Relaxed structures from a DFT study of these cases:
- aniline adsorbed on Co(0001), with a full layer of H in fcc hollows
- the reaction aniline → NHPh* + H* (by N-H scission) on Co(0001), with a full layer of H in fcc hollows
- the reaction aniline → C6H6N* + H* (by C-H scission) on Co(0001), with a full layer of H in fcc hollows

They can include metastable forms and reference structures, such as a clean host or a free molecule. Learned potentials proposed many of the starting structures, and made any amorphous part.

A slab (C6Co64H23N, net moment 113.6 μB), relaxed in r2SCAN+rVV10 with the first 32 atoms held:
94
Lattice="9.8533 0 0 -4.9267 8.5332 0 0 0 27.5" pbc="T T F"
Co 0 1.422 6
Co 2.463 1.422 6
Co 4.927 1.422 6
Co 7.39 1.422 6
Co -1.232 3.556 6
Co 1.232 3.556 6
Co 3.695 3.556 6
Co 6.158 3.556 6
Co -2.463 5.689 6
Co 0 5.689 6
Co 2.463 5.689 6
Co 4.927 5.689 6
Co -3.695 7.822 6
Co -1.232 7.822 6
Co 1.232 7.822 6
Co 3.695 7.822 6
Co 1.232 0.711 8.001
Co 3.695 0.711 8.001
Co 6.158 0.711 8.001
Co 8.622 0.711 8.001
Co 0 2.844 8.001
Co 2.463 2.844 8.001
Co 4.927 2.844 8.001
Co 7.39 2.844 8.001
Co -1.232 4.978 8.001
Co 1.232 4.978 8.001
Co 3.695 4.978 8.001
Co 6.158 4.978 8.001
Co -2.463 7.111 8.001
Co 0 7.111 8.001
Co 2.463 7.111 8.001
Co 4.927 7.111 8.001
Co -0.003 1.424 10.055
Co 2.461 1.425 10.054
Co 4.922 1.426 10.053
Co 7.386 1.424 10.053
Co -1.235 3.559 10.053
Co 1.229 3.558 10.056
Co 3.69 3.559 10.055
Co 6.153 3.56 10.053
Co -2.469 5.691 10.053
Co -0.003 5.691 10.055
Co 2.46 5.691 10.055
Co 4.921 5.692 10.056
Co -3.699 7.823 10.053
Co -1.236 7.825 10.056
Co 1.228 7.824 10.054
Co 3.691 7.824 10.054
Co 1.236 0.712 12.023
Co 3.699 0.713 12.036
Co 6.151 0.711 12.028
Co 8.616 0.714 12.028
Co -0.003 2.846 12.033
Co 2.463 2.846 12.037
Co 4.922 2.847 12.034
Co 7.385 2.845 12.025
Co -1.233 4.984 12.026
Co 1.232 4.981 12.034
Co 3.695 4.979 12.038
Co 6.152 4.983 12.034
Co -2.466 7.106 12.038
Co -0.001 7.113 12.039
Co 2.461 7.109 12.034
Co 4.925 7.107 12.037
H 1.239 2.134 12.948
H 6.153 2.131 12.947
H 8.615 2.135 12.94
H -2.463 4.271 12.942
H 0 4.276 12.945
H 2.454 8.528 12.944
H 4.928 8.527 12.936
H 4.927 0.001 12.969
H 3.693 2.133 12.969
H 2.46 4.263 12.967
H 4.934 4.262 12.969
H -3.695 6.404 12.976
H -1.233 6.4 12.967
H 1.234 6.4 12.968
H 3.697 6.407 12.97
H -2.452 8.526 12.952
H 1.863 1.202 15.229
H -3.91 8.288 15.239
N 1.059 0.703 15.578
C 8.496 0.721 15.62
C -0.132 1.401 15.587
C -0.14 2.803 15.604
H 0.802 3.34 15.567
H 3.562 8.169 15.599
H 6.366 0.882 15.7
C 7.304 1.427 15.682
C 7.3 2.818 15.705
H 6.366 3.365 15.748
C -1.339 3.496 15.668
H -1.323 4.581 15.674

A slab (C6Co64H23N, net moment 113.6 μB), relaxed in r2SCAN+rVV10 with the first 32 atoms held:
94
Lattice="9.8533 0 0 -4.9267 8.5332 0 0 0 27.5" pbc="T T F"
Co 0 1.422 6
Co 2.463 1.422 6
Co 4.927 1.422 6
Co 7.39 1.422 6
Co -1.232 3.556 6
Co 1.232 3.556 6
Co 3.695 3.556 6
Co 6.158 3.556 6
Co -2.463 5.689 6
Co 0 5.689 6
Co 2.463 5.689 6
Co 4.927 5.689 6
Co -3.695 7.822 6
Co -1.232 7.822 6
Co 1.232 7.822 6
Co 3.695 7.822 6
Co 1.232 0.711 8.001
Co 3.695 0.711 8.001
Co 6.158 0.711 8.001
Co 8.622 0.711 8.001
Co 0 2.844 8.001
Co 2.463 2.844 8.001
Co 4.927 2.844 8.001
Co 7.39 2.844 8.001
Co -1.232 4.978 8.001
Co 1.232 4.978 8.001
Co 3.695 4.978 8.001
Co 6.158 4.978 8.001
Co -2.463 7.111 8.001
Co 0 7.111 8.001
Co 2.463 7.111 8.001
Co 4.927 7.111 8.001
Co -0.004 1.425 10.052
Co 2.458 1.426 10.053
Co 4.92 1.425 10.052
Co 7.386 1.425 10.052
Co -1.236 3.559 10.055
Co 1.227 3.56 10.055
Co 3.689 3.559 10.053
Co 6.154 3.558 10.055
Co -2.468 5.691 10.058
Co -0.004 5.69 10.057
Co 2.459 5.69 10.056
Co 4.922 5.69 10.056
Co -3.699 7.824 10.056
Co -1.237 7.824 10.056
Co 1.227 7.822 10.052
Co 3.692 7.823 10.054
Co 1.232 0.713 12.039
Co 3.688 0.707 12.032
Co 6.154 0.71 12.024
Co 8.622 0.709 12.024
Co 0.002 2.848 12.029
Co 2.453 2.848 12.029
Co 7.387 2.848 12.028
Co 4.923 2.851 12.026
Co -1.235 4.978 12.041
Co 1.231 4.979 12.038
Co 3.694 4.978 12.044
Co 6.155 4.976 12.041
Co -2.465 7.115 12.04
Co -0.005 7.11 12.031
Co 2.462 7.111 12.029
Co 4.925 7.109 12.032
H 4.919 0.002 12.948
H 7.391 0.005 12.937
H -1.224 2.133 12.932
H 3.695 2.129 12.941
H 6.152 2.13 12.935
H 2.464 0.004 12.975
H 1.226 2.13 12.968
H -2.462 4.269 12.968
H -0.002 4.265 12.965
H 2.466 4.265 12.971
H 4.928 4.264 12.976
H -1.231 6.398 12.968
H 1.23 6.401 12.957
H 3.697 6.4 12.963
H 6.158 6.4 12.964
H -4.92 8.529 12.952
H 3.99 1.416 15.318
H 4.739 2.914 15.293
C 5.997 1.354 15.649
H 7.11 3.196 15.647
C 8.507 0.099 15.739
C 8.412 1.487 15.717
N 4.762 1.972 15.653
H -0.543 2.093 15.726
C 7.175 2.113 15.668
H 2.466 6.792 15.735
H 0.265 7.891 15.66
C 2.412 7.875 15.722
C 1.17 8.489 15.676
H 4.548 8.147 15.767

A slab (C6Co64H23N, net moment 113.6 μB), relaxed in r2SCAN+rVV10 with the first 32 atoms held:
94
Lattice="9.8533 0 0 -4.9267 8.5332 0 0 0 27.5" pbc="T T F"
Co 0 1.422 6
Co 2.463 1.422 6
Co 4.927 1.422 6
Co 7.39 1.422 6
Co -1.232 3.556 6
Co 1.232 3.556 6
Co 3.695 3.556 6
Co 6.158 3.556 6
Co -2.463 5.689 6
Co 0 5.689 6
Co 2.463 5.689 6
Co 4.927 5.689 6
Co -3.695 7.822 6
Co -1.232 7.822 6
Co 1.232 7.822 6
Co 3.695 7.822 6
Co 1.232 0.711 8.001
Co 3.695 0.711 8.001
Co 6.158 0.711 8.001
Co 8.622 0.711 8.001
Co 0 2.844 8.001
Co 2.463 2.844 8.001
Co 4.927 2.844 8.001
Co 7.39 2.844 8.001
Co -1.232 4.978 8.001
Co 1.232 4.978 8.001
Co 3.695 4.978 8.001
Co 6.158 4.978 8.001
Co -2.463 7.111 8.001
Co 0 7.111 8.001
Co 2.463 7.111 8.001
Co 4.927 7.111 8.001
Co -0.007 1.427 10.053
Co 2.458 1.427 10.053
Co 4.922 1.428 10.054
Co 7.382 1.428 10.058
Co -1.238 3.558 10.055
Co 1.226 3.56 10.057
Co 3.689 3.558 10.055
Co 6.153 3.559 10.056
Co -2.469 5.692 10.053
Co -0.006 5.693 10.055
Co 2.457 5.693 10.055
Co 4.919 5.691 10.054
Co -3.701 7.825 10.05
Co -1.237 7.826 10.053
Co 1.225 7.828 10.056
Co 3.687 7.827 10.053
Co 1.229 0.718 12.025
Co 3.697 0.713 12.023
Co 6.156 0.712 12.044
Co 8.612 0.716 12.029
Co -0.001 2.845 12.04
Co 2.454 2.848 12.036
Co 7.388 2.846 12.039
Co 4.929 2.854 12.037
Co -1.233 4.977 12.032
Co 1.229 4.981 12.037
Co 3.693 4.975 12.039
Co 6.153 4.978 12.031
Co -2.465 7.112 12.025
Co -0.002 7.113 12.036
Co 2.459 7.115 12.038
Co 4.92 7.108 12.021
H 2.462 0.002 12.93
H 3.692 2.142 12.942
H -3.697 6.405 12.935
H -1.225 6.394 12.949
H 4.923 8.532 12.924
H -1.227 2.134 12.969
H 1.234 2.135 12.971
H 6.154 2.133 12.973
H -2.462 4.274 12.96
H -0.003 4.267 12.965
H 2.463 4.264 12.969
H 4.926 4.271 12.976
H 1.23 6.403 12.968
H 3.686 6.397 12.955
H -0.003 8.527 12.966
H 2.467 8.531 12.974
H 4.279 0.692 15.293
H 3.129 1.909 15.3
C 2.379 0.049 15.645
N 3.385 0.997 15.645
H -1.2 6.904 15.643
C 1.032 0.436 15.672
H 0.78 1.491 15.654
H -2.991 5.216 15.736
C -3.251 6.269 15.725
C -2.24 7.215 15.667
C 4.956 8.012 15.724
H 3.92 8.333 15.737
H 4.478 5.913 15.789
C 5.265 6.656 15.751

A slab (C6Co64H23N, net moment 113.6 μB), relaxed in r2SCAN+rVV10 with the first 32 atoms held:
94
Lattice="9.8533 0 0 -4.9267 8.5332 0 0 0 27.5" pbc="T T F"
Co 0 1.422 6
Co 2.463 1.422 6
Co 4.927 1.422 6
Co 7.39 1.422 6
Co -1.232 3.556 6
Co 1.232 3.556 6
Co 3.695 3.556 6
Co 6.158 3.556 6
Co -2.463 5.689 6
Co 0 5.689 6
Co 2.463 5.689 6
Co 4.927 5.689 6
Co -3.695 7.822 6
Co -1.232 7.822 6
Co 1.232 7.822 6
Co 3.695 7.822 6
Co 1.232 0.711 8.001
Co 3.695 0.711 8.001
Co 6.158 0.711 8.001
Co 8.622 0.711 8.001
Co 0 2.844 8.001
Co 2.463 2.844 8.001
Co 4.927 2.844 8.001
Co 7.39 2.844 8.001
Co -1.232 4.978 8.001
Co 1.232 4.978 8.001
Co 3.695 4.978 8.001
Co 6.158 4.978 8.001
Co -2.463 7.111 8.001
Co 0 7.111 8.001
Co 2.463 7.111 8.001
Co 4.927 7.111 8.001
Co -0.004 1.425 10.052
Co 2.459 1.424 10.053
Co 4.923 1.425 10.054
Co 7.385 1.425 10.056
Co -1.237 3.558 10.053
Co 1.228 3.56 10.055
Co 3.692 3.558 10.052
Co 6.154 3.56 10.056
Co -2.469 5.691 10.054
Co -0.005 5.691 10.055
Co 2.46 5.692 10.054
Co 4.923 5.691 10.056
Co -3.699 7.822 10.054
Co -1.237 7.823 10.054
Co 1.227 7.825 10.055
Co 3.692 7.824 10.054
Co 1.231 0.713 12.027
Co 3.696 0.707 12.026
Co 6.156 0.713 12.044
Co 8.615 0.709 12.027
Co -0.001 2.843 12.029
Co 2.458 2.842 12.024
Co 4.929 2.848 12.035
Co 7.384 2.845 12.032
Co -1.237 4.982 12.035
Co 1.229 4.983 12.026
Co 3.699 4.981 12.037
Co 6.155 4.979 12.037
Co -2.462 7.109 12.037
Co -0.009 7.117 12.034
Co 2.469 7.118 12.036
Co 4.921 7.108 12.035
H 1.231 2.132 12.946
H 3.701 2.129 12.937
H 8.616 2.13 12.942
H -0.016 4.264 12.938
H 2.479 4.263 12.933
H 1.232 6.427 12.939
H 4.925 8.532 12.944
H 6.157 2.134 12.972
H -2.458 4.265 12.963
H 4.921 4.264 12.973
H -3.694 6.407 12.967
H -1.225 6.393 12.974
H 3.689 6.393 12.975
H -2.461 8.531 12.95
H -0.002 8.532 12.969
H 2.465 8.532 12.973
N 1.271 4.942 15.404
C 0.062 2.864 15.614
C 2.474 2.86 15.62
H -0.878 3.404 15.556
H 3.416 3.399 15.576
C 1.269 3.575 15.574
H 0.423 5.444 15.605
H 2.119 5.442 15.609
C 1.265 0.773 15.745
H 3.408 0.943 15.725
H 8.976 0.949 15.719
C 0.068 1.48 15.703
C 2.464 1.477 15.706
H -3.664 8.224 15.798

A slab (C6Co64H23N, net moment 113.3 μB), relaxed in r2SCAN+rVV10 with the first 32 atoms held:
94
Lattice="9.8533 0 0 -4.9267 8.5332 0 0 0 27.5" pbc="T T F"
Co 0 1.422 6
Co 2.463 1.422 6
Co 4.927 1.422 6
Co 7.39 1.422 6
Co -1.232 3.556 6
Co 1.232 3.556 6
Co 3.695 3.556 6
Co 6.158 3.556 6
Co -2.463 5.689 6
Co 0 5.689 6
Co 2.463 5.689 6
Co 4.927 5.689 6
Co -3.695 7.822 6
Co -1.232 7.822 6
Co 1.232 7.822 6
Co 3.695 7.822 6
Co 1.232 0.711 8.001
Co 3.695 0.711 8.001
Co 6.158 0.711 8.001
Co 8.622 0.711 8.001
Co 0 2.844 8.001
Co 2.463 2.844 8.001
Co 4.927 2.844 8.001
Co 7.39 2.844 8.001
Co -1.232 4.978 8.001
Co 1.232 4.978 8.001
Co 3.695 4.978 8.001
Co 6.158 4.978 8.001
Co -2.463 7.111 8.001
Co 0 7.111 8.001
Co 2.463 7.111 8.001
Co 4.927 7.111 8.001
Co -0.029 1.409 10.015
Co 2.494 1.425 10.034
Co 4.936 1.42 10.039
Co -1.25 3.569 10.045
Co 1.246 3.585 10.033
Co -0.014 5.695 10.047
Co 2.463 5.702 10.04
Co -3.695 7.805 10.046
Co -1.237 7.812 10.048
Co 7.386 1.424 10.061
Co 3.686 3.553 10.062
Co 6.16 3.562 10.051
Co -2.468 5.69 10.053
Co 4.929 5.692 10.052
Co 1.227 7.823 10.057
Co 3.692 7.823 10.061
H 1.265 2.151 11.158
Co 1.219 0.644 11.98
Co 3.71 0.673 12.007
Co 6.155 0.709 12.037
Co -0.066 2.872 11.979
Co 4.948 2.853 11.999
Co -1.234 4.979 12.04
Co 1.203 5.011 12.007
Co 3.712 4.994 12.001
Co 6.153 4.978 12.035
Co -2.465 7.111 12.041
Co 0.01 7.118 12.048
Co 2.458 7.112 12.038
Co 8.644 0.726 12.074
Co 7.381 2.832 12.059
Co 4.911 7.111 12.059
Co 2.428 2.825 12.23
H 3.774 2.085 12.884
H 4.92 4.26 12.94
H 2.459 4.357 12.882
H 0.014 0.018 13.012
H 2.469 0.035 12.967
H 7.392 0 12.959
H -1.203 2.134 13.013
H 6.162 2.118 12.969
H 0.037 4.249 12.969
H 7.375 4.269 12.962
H -1.225 6.403 12.963
H 1.233 6.408 12.985
H 3.683 6.412 12.966
H 6.154 6.386 12.965
H 0.007 8.528 12.985
N 2.051 2.608 14.536
H 1.979 1.611 14.704
H 1.153 3.048 14.7
C 3.117 3.223 15.235
H 4.306 1.434 15.306
H 2.181 5.158 15.268
C 4.27 2.496 15.525
C 3.075 4.591 15.503
C 4.19 5.226 16.033
C 5.38 3.14 16.055
H 4.154 6.292 16.22
H 6.277 2.568 16.261
C 5.35 4.508 16.303
H 6.223 5.01 16.701

A slab (C6Co64H23N, net moment 113.6 μB), relaxed in r2SCAN+rVV10 with the first 32 atoms held:
94
Lattice="9.8533 0 0 -4.9267 8.5332 0 0 0 27.5" pbc="T T F"
Co 0 1.422 6
Co 2.463 1.422 6
Co 4.927 1.422 6
Co 7.39 1.422 6
Co -1.232 3.556 6
Co 1.232 3.556 6
Co 3.695 3.556 6
Co 6.158 3.556 6
Co -2.463 5.689 6
Co 0 5.689 6
Co 2.463 5.689 6
Co 4.927 5.689 6
Co -3.695 7.822 6
Co -1.232 7.822 6
Co 1.232 7.822 6
Co 3.695 7.822 6
Co 1.232 0.711 8.001
Co 3.695 0.711 8.001
Co 6.158 0.711 8.001
Co 8.622 0.711 8.001
Co 0 2.844 8.001
Co 2.463 2.844 8.001
Co 4.927 2.844 8.001
Co 7.39 2.844 8.001
Co -1.232 4.978 8.001
Co 1.232 4.978 8.001
Co 3.695 4.978 8.001
Co 6.158 4.978 8.001
Co -2.463 7.111 8.001
Co 0 7.111 8.001
Co 2.463 7.111 8.001
Co 4.927 7.111 8.001
Co -0.004 1.424 10.054
Co 2.46 1.424 10.055
Co 4.924 1.424 10.055
Co 7.385 1.424 10.055
Co -1.237 3.557 10.055
Co 1.228 3.557 10.053
Co 3.693 3.556 10.055
Co 6.155 3.555 10.052
Co -2.466 5.691 10.052
Co -0.003 5.691 10.055
Co 2.459 5.691 10.055
Co 4.923 5.691 10.052
Co -3.698 7.826 10.055
Co -1.234 7.824 10.051
Co 1.228 7.826 10.057
Co 3.691 7.824 10.051
Co 1.23 0.715 12.026
Co 3.7 0.717 12.038
Co 6.156 0.71 12.035
Co 8.613 0.717 12.037
Co -0.012 2.85 12.036
Co 2.472 2.85 12.037
Co 4.918 2.842 12.037
Co 7.395 2.841 12.037
Co -1.23 4.976 12.026
Co 1.23 4.977 12.041
Co 3.69 4.976 12.027
Co 6.157 4.978 12.025
Co -2.467 7.106 12.026
Co 0.001 7.114 12.034
Co 2.46 7.113 12.033
Co 4.927 7.105 12.027
H 1.231 2.163 12.935
H -2.462 4.265 12.948
H 4.926 4.266 12.949
H -3.692 6.398 12.948
H -1.226 6.396 12.942
H 3.69 6.395 12.944
H -2.445 8.526 12.93
H 4.908 8.527 12.928
H -1.223 2.125 12.985
H 3.687 2.125 12.986
H 6.159 2.142 12.959
H -0.001 4.265 12.97
H 2.465 4.265 12.97
H 1.233 6.4 12.966
H -0.005 8.531 12.971
H 2.47 8.531 12.969
N 1.195 0.647 15.363
H 4.018 7.582 15.545
H 0.331 1.127 15.55
H 2.025 1.176 15.567
C -2.469 7.14 15.626
C 4.973 7.071 15.613
H -1.544 7.705 15.572
C -3.694 7.817 15.561
C 5.02 5.69 15.731
C -2.438 5.758 15.745
C 6.238 5.02 15.795
H 4.091 5.131 15.755
H -1.479 5.254 15.78
H 6.268 3.94 15.873

A slab (C6Co64H23N, net moment 113.2 μB), relaxed in r2SCAN+rVV10 with the first 32 atoms held:
94
Lattice="9.8533 0 0 -4.9267 8.5332 0 0 0 27.5" pbc="T T F"
Co 0 1.422 6
Co 2.463 1.422 6
Co 4.927 1.422 6
Co 7.39 1.422 6
Co -1.232 3.556 6
Co 1.232 3.556 6
Co 3.695 3.556 6
Co 6.158 3.556 6
Co -2.463 5.689 6
Co 0 5.689 6
Co 2.463 5.689 6
Co 4.927 5.689 6
Co -3.695 7.822 6
Co -1.232 7.822 6
Co 1.232 7.822 6
Co 3.695 7.822 6
Co 1.232 0.711 8.001
Co 3.695 0.711 8.001
Co 6.158 0.711 8.001
Co 8.622 0.711 8.001
Co 0 2.844 8.001
Co 2.463 2.844 8.001
Co 4.927 2.844 8.001
Co 7.39 2.844 8.001
Co -1.232 4.978 8.001
Co 1.232 4.978 8.001
Co 3.695 4.978 8.001
Co 6.158 4.978 8.001
Co -2.463 7.111 8.001
Co 0 7.111 8.001
Co 2.463 7.111 8.001
Co 4.927 7.111 8.001
Co -0.025 1.411 10.017
Co 2.495 1.438 10.042
Co 4.934 1.416 10.039
Co 7.382 1.425 10.048
Co -1.239 3.564 10.042
Co 1.259 3.58 10.039
Co 6.155 3.562 10.043
Co -2.473 5.688 10.045
Co -0.017 5.692 10.038
Co 2.46 5.704 10.038
Co 4.926 5.689 10.046
Co -3.692 7.818 10.049
Co -1.24 7.81 10.04
Co 3.693 7.82 10.049
Co 3.677 3.549 10.067
Co 1.227 7.822 10.054
H 1.241 2.141 11.035
Co 1.219 0.692 12.037
Co 3.715 0.681 11.997
Co 6.16 0.701 12.047
Co 8.607 0.705 12.035
Co -0.028 2.844 12.034
Co 4.929 2.837 11.99
Co 7.389 2.842 12.027
Co -1.241 4.982 12.02
Co 1.221 4.995 11.987
Co 3.688 4.984 12
Co 6.15 4.975 12.024
Co -2.463 7.101 12.03
Co 0 7.113 12.039
Co 2.462 7.121 12.039
Co 4.926 7.109 12.032
Co 2.466 2.851 12.748
H 2.46 0.029 12.939
H 6.174 2.132 12.943
H 0.017 4.226 12.93
H 4.894 4.248 12.923
H 7.378 4.262 12.945
H 1.227 6.43 12.946
H 3.699 6.409 12.948
H 3.877 2.004 12.973
H -1.234 2.151 12.971
H 2.453 4.469 13.001
H -1.22 6.4 12.964
H 6.154 6.39 12.954
H 0.007 8.515 12.977
H 2.456 8.525 12.987
H 4.935 8.514 12.965
H 0.982 2.025 13.05
N 2.416 2.617 14.641
H 1.493 5.117 14.747
H 2.752 1.697 14.911
C 1.248 4.51 15.607
C 1.709 3.178 15.665
C 0.516 5.048 16.649
H 0.176 6.075 16.581
C 1.417 2.428 16.828
H 1.766 1.402 16.888
C 0.223 4.29 17.781
C 0.685 2.978 17.862
H -0.354 4.717 18.591
H 0.466 2.379 18.738

A slab (C6Co64H23N, net moment 113.6 μB), relaxed in r2SCAN+rVV10 with the first 32 atoms held:
94
Lattice="9.8533 0 0 -4.9267 8.5332 0 0 0 27.5" pbc="T T F"
Co 0 1.422 6
Co 2.463 1.422 6
Co 4.927 1.422 6
Co 7.39 1.422 6
Co -1.232 3.556 6
Co 1.232 3.556 6
Co 3.695 3.556 6
Co 6.158 3.556 6
Co -2.463 5.689 6
Co 0 5.689 6
Co 2.463 5.689 6
Co 4.927 5.689 6
Co -3.695 7.822 6
Co -1.232 7.822 6
Co 1.232 7.822 6
Co 3.695 7.822 6
Co 1.232 0.711 8.001
Co 3.695 0.711 8.001
Co 6.158 0.711 8.001
Co 8.622 0.711 8.001
Co 0 2.844 8.001
Co 2.463 2.844 8.001
Co 4.927 2.844 8.001
Co 7.39 2.844 8.001
Co -1.232 4.978 8.001
Co 1.232 4.978 8.001
Co 3.695 4.978 8.001
Co 6.158 4.978 8.001
Co -2.463 7.111 8.001
Co 0 7.111 8.001
Co 2.463 7.111 8.001
Co 4.927 7.111 8.001
Co -0.006 1.426 10.053
Co 2.46 1.426 10.054
Co 4.923 1.427 10.055
Co 7.383 1.426 10.058
Co -1.237 3.557 10.056
Co 1.227 3.559 10.057
Co 3.69 3.557 10.055
Co 6.155 3.557 10.057
Co -2.468 5.691 10.053
Co -0.004 5.692 10.056
Co 2.459 5.692 10.055
Co 4.921 5.689 10.053
Co -3.7 7.824 10.051
Co -1.236 7.825 10.054
Co 1.226 7.827 10.057
Co 3.688 7.826 10.052
Co 1.229 0.717 12.025
Co 3.698 0.712 12.026
Co 6.156 0.711 12.045
Co 8.612 0.716 12.027
Co -0.001 2.845 12.04
Co 2.454 2.847 12.037
Co 7.388 2.845 12.04
Co 4.929 2.854 12.038
Co -1.233 4.977 12.033
Co 1.229 4.98 12.038
Co 3.693 4.975 12.038
Co 6.153 4.977 12.031
Co -2.465 7.112 12.027
Co -0.002 7.113 12.037
Co 2.459 7.115 12.036
Co 4.919 7.108 12.019
H 2.463 0.002 12.931
H 3.692 2.141 12.945
H 6.154 6.403 12.933
H 4.921 8.53 12.923
H -1.225 2.132 12.967
H 1.233 2.135 12.97
H 6.154 2.132 12.973
H -2.463 4.274 12.961
H -0.003 4.266 12.966
H 2.464 4.264 12.969
H 4.926 4.272 12.976
H -1.227 6.394 12.952
H 1.232 6.402 12.966
H 3.685 6.396 12.953
H -0.002 8.528 12.971
H 2.467 8.531 12.971
H 4.173 0.704 15.294
H 3.037 1.936 15.305
C 2.267 0.085 15.649
H -1.333 6.923 15.647
C 0.924 0.487 15.674
N 3.283 1.02 15.65
H 0.684 1.545 15.656
H 6.709 5.256 15.726
C -3.392 6.312 15.718
C 5.13 6.715 15.745
C -2.369 7.247 15.668
C 4.837 8.075 15.723
H 3.804 8.407 15.734
H 4.333 5.982 15.779
